Relaxed structures: Pm-3m ScPt3(100) on Fm-3m Cu(100)

2 cells of ScPt3(100) on 5 of Cu(100), with [01-1] along [01-3]; the film is strained by +0.4% and +0.4% in the plane and −0.3% along its normal. The learned potential PET-MAD placed the film on the substrate, for up to three pairs of terminations. DFT then relaxed up to 6 Å on each side of the interface, with the rest of the substrate held and the rest of the film rigid, and the same atoms of each slab alone.

The interface (35 Cu, 18 Pt and 6 Sc atoms), relaxed in r2SCAN+rVV10:
59
Lattice="2.5239 5.0479 0 -5.0479 2.5239 0 0 0 35.84" pbc="T T F"
Cu -2.524 2.523 6.665
Cu 0 2.523 6.665
Cu -2.524 5.047 6.665
Cu 0 5.047 6.665
Cu -2.524 7.57 6.665
Cu -1.263 1.261 8.383
Cu -3.787 3.784 8.383
Cu -1.263 3.784 8.383
Cu 1.261 3.784 8.383
Cu -1.263 6.308 8.383
Cu 0.001 0.001 10.161
Cu -2.523 2.525 10.161
Cu 0.001 2.525 10.161
Cu -2.523 5.049 10.161
Cu 0.001 5.049 10.161
Cu -1.262 1.262 11.915
Cu -3.786 3.786 11.915
Cu -1.262 3.786 11.915
Cu 1.262 3.786 11.915
Cu -1.262 6.31 11.915
Cu 0 0 13.679
Cu -2.525 2.517 13.694
Cu 0.008 2.522 13.694
Cu -2.531 5.049 13.695
Cu 0.001 5.055 13.695
Cu -1.261 3.783 15.42
Cu -1.231 1.24 15.478
Cu -3.809 3.753 15.478
Cu 1.285 3.817 15.477
Cu -1.294 6.334 15.477
Cu -2.423 2.475 17.189
Cu 0.054 2.624 17.188
Cu -2.569 4.947 17.181
Cu -0.102 5.097 17.181
Cu 2.514 5.05 17.468
Pt -0.764 1.852 19.356
Pt -3.231 3.281 19.351
Pt 0.664 4.321 19.362
Pt -1.804 5.747 19.357
Pt -0.019 0.015 21.329
Sc -2.546 1.276 21.316
Sc 1.242 2.537 21.316
Pt -1.283 3.799 21.285
Pt -0.648 1.913 23.285
Pt -3.169 3.165 23.284
Pt 0.605 4.434 23.284
Pt -1.917 5.687 23.284
Pt -0.019 0.015 25.247
Sc -2.546 1.275 25.247
Sc 1.24 2.537 25.247
Pt -1.282 3.801 25.247
Pt -0.651 1.908 27.236
Pt -3.172 3.17 27.237
Pt 0.613 4.431 27.237
Pt -1.913 5.694 27.236
Pt -0.018 0.016 29.171
Sc -2.545 1.276 29.24
Sc 1.241 2.538 29.24
Pt -1.28 3.802 29.171

The strained slab of Pm-3m ScPt3(100) alone (18 Pt and 6 Sc atoms), relaxed in r2SCAN+rVV10:
24
Lattice="2.5239 5.0479 0 -5.0479 2.5239 0 0 0 23.04" pbc="T T F"
Pt -0.651 1.903 6.593
Pt -3.175 3.166 6.593
Pt 0.611 4.428 6.593
Pt -1.913 5.689 6.593
Pt -0.02 0.011 8.5
Sc -2.544 1.272 8.468
Sc 1.242 2.534 8.468
Pt -1.282 3.797 8.5
Pt -0.651 1.904 10.469
Pt -3.175 3.166 10.469
Pt 0.611 4.428 10.469
Pt -1.913 5.69 10.469
Pt -0.019 0.012 12.427
Sc 1.24 2.534 12.427
Pt -1.281 3.798 12.427
Sc -0.021 6.32 12.427
Pt -0.65 1.905 14.416
Pt -3.172 3.166 14.417
Pt 0.614 4.428 14.417
Pt -1.912 5.691 14.416
Pt -0.018 0.013 16.351
Sc -2.545 1.273 16.42
Sc 1.241 2.535 16.42
Pt -1.28 3.799 16.351

The interface (35 Cu, 18 Pt and 6 Sc atoms), relaxed in r2SCAN+rVV10:
59
Lattice="2.5239 5.0479 0 -5.0479 2.5239 0 0 0 35.84" pbc="T T F"
Cu -2.524 2.523 6.667
Cu 0 2.523 6.667
Cu -2.524 5.047 6.667
Cu 0 5.047 6.667
Cu -2.524 7.57 6.667
Cu -1.263 1.261 8.385
Cu -3.787 3.784 8.385
Cu -1.263 3.784 8.385
Cu 1.261 3.784 8.385
Cu -1.263 6.308 8.385
Cu 0.001 0.001 10.163
Cu -2.523 2.525 10.163
Cu 0.001 2.525 10.163
Cu -2.523 5.049 10.163
Cu 0.001 5.049 10.163
Cu -1.262 1.262 11.917
Cu -3.786 3.786 11.917
Cu -1.262 3.786 11.917
Cu 1.262 3.786 11.917
Cu -1.262 6.31 11.917
Cu -2.514 2.521 13.703
Cu -0.008 2.527 13.702
Cu 0.001 5.047 13.675
Cu -2.537 5.055 13.698
Cu -2.51 7.564 13.699
Cu -1.256 1.225 15.474
Cu -3.785 3.785 15.455
Cu -1.264 3.822 15.474
Cu 1.23 3.817 15.463
Cu -1.227 6.276 15.463
Cu -0.054 2.478 17.185
Cu -2.468 2.568 17.182
Cu -2.613 5.111 17.219
Cu -2.43 7.504 17.219
Cu 0.005 5.047 17.421
Pt 0.828 3.263 19.35
Pt -3.333 1.779 19.351
Sc -0.686 0.807 19.526
Sc -1.818 4.234 19.524
Pt -3.776 3.783 21.37
Pt 0.01 5.044 21.411
Pt -2.514 6.306 21.437
Pt -1.252 2.521 21.458
Sc -0.613 0.615 23.399
Pt -3.148 1.894 23.393
Pt 0.645 3.147 23.393
Sc -1.89 4.427 23.4
Pt -3.776 3.782 25.349
Pt 0.01 5.044 25.349
Pt -1.252 2.521 25.351
Pt -2.514 6.307 25.351
Pt -3.145 1.889 27.305
Pt 0.641 3.151 27.305
Sc -0.617 0.629 27.367
Sc -1.879 4.415 27.367
Pt -1.25 2.52 29.211
Pt -3.775 3.781 29.21
Pt 0.011 5.043 29.21
Pt -2.512 6.306 29.211

The strained slab of Pm-3m ScPt3(100) alone (18 Pt and 6 Sc atoms), relaxed in r2SCAN+rVV10:
24
Lattice="2.5239 5.0479 0 -5.0479 2.5239 0 0 0 23.04" pbc="T T F"
Sc -0.616 0.624 6.677
Pt -3.139 1.886 6.71
Pt 0.646 3.148 6.71
Sc -1.878 4.41 6.677
Pt -1.247 2.517 8.629
Pt -3.77 3.779 8.629
Pt 0.015 5.041 8.629
Pt -2.509 6.303 8.629
Sc -0.616 0.625 10.594
Pt -3.139 1.886 10.6
Pt 0.647 3.148 10.6
Sc -1.878 4.41 10.594
Pt -1.247 2.518 12.559
Pt -3.771 3.779 12.557
Pt 0.015 5.041 12.557
Pt -2.509 6.303 12.559
Pt -3.14 1.886 14.513
Pt 0.646 3.148 14.513
Sc -0.613 0.625 14.575
Sc -1.874 4.411 14.575
Pt -1.245 2.517 16.418
Pt -3.77 3.778 16.418
Pt 0.016 5.04 16.418
Pt -2.507 6.303 16.418
